Relaxed point defects in NaAsSi5Mn5Al4O24 (I-4c2)

Each is one defect in a periodic cell, named by the atoms that it adds and removes. Nearby atoms may have rearranged, and its site needn't be the most stable one. Unless it was free, the lattice is the bulk crystal's, which may come from another functional.

One O vacancy (Al8As2Mn10Na2O47Si10, net moment 10 μB), relaxed in r2SCAN+U:
79
Lattice="5.8299 5.8299 -5.8549 5.8299 5.8299 5.8549 5.8299 -5.8299 5.8549" pbc="T T T"
O 8.285 5.406 -3.247
Na 5.829 5.815 -2.886
O 6.223 3.402 -2.604
O 9.158 7.607 -2.005
Si 7.267 2.918 -1.456
Al 8.729 5.826 -1.466
Si 10.202 8.75 -1.454
Mn 10.184 2.935 -1.448
Mn 4.365 2.988 -1.439
O 6.994 6.426 -1.062
O 2.478 1.778 -0.934
O 8.338 4.049 -0.923
O 6.235 2.363 -0.297
O 11.24 8.212 -0.294
As 11.66 0.016 0.02
Mn 5.861 0.13 0
Mn 11.626 5.834 0.008
O 8.192 0.426 0.312
O 9.283 6.258 0.317
O 9.881 2.501 0.934
O 4.039 3.344 0.939
O 6.439 4.672 1.013
O 12.276 1.181 1.072
O 11.023 10.502 1.054
Mn 8.682 4.392 1.443
Mn 8.749 -1.428 1.504
Mn 2.95 1.46 1.526
Si 8.725 1.469 1.475
Al 5.814 2.962 1.485
Al 11.631 2.957 1.502
Si 8.737 7.281 1.484
Al 11.645 8.732 1.492
O 6.399 -1.029 1.884
O 5.255 1.183 1.894
O 11.082 4.719 1.873
O 12.201 6.963 1.88
O 7.591 2.524 2.02
O 13.418 3.341 2.023
O 9.863 8.359 2.003
O 9.216 0.42 2.619
O 8.255 6.223 2.626
Na 5.85 5.812 2.928
Si 11.642 5.83 2.938
Si 5.82 0.075 2.959
O 11.241 2.445 3.263
O 5.42 3.44 3.267
O 8.285 -1.756 3.836
O 14.151 7.604 3.849
O 9.149 4.05 3.907
O 4.703 -0.541 3.99
O 6.953 0.612 4.012
O 12.774 5.277 3.989
O 10.532 6.404 3.994
Si 7.259 -2.908 4.39
Al 8.735 0.006 4.394
Mn 7.282 2.89 4.366
Si 10.208 2.912 4.431
Mn 13.103 2.858 4.385
Al 8.784 5.847 4.391
Al 14.537 5.82 4.378
O 10.468 -0.649 4.802
O 7.008 5.221 4.843
O 16.318 6.455 4.818
O 14.976 4.068 4.931
O 9.188 1.75 4.995
O 6.213 -2.381 5.546
O 11.271 3.379 5.6
As 11.553 0.167 5.938
O 8.152 -0.407 6.173
O 9.326 5.424 6.175
O 13.377 2.477 6.831
O 7.589 3.346 6.796
Si 8.72 -1.439 7.321
Si 8.772 4.369 7.311
Mn 8.566 1.456 7.379
Al 11.712 3.117 7.389
O 9.902 3.26 7.818
O 9.25 -0.355 8.439
O 12.027 2.429 9.082
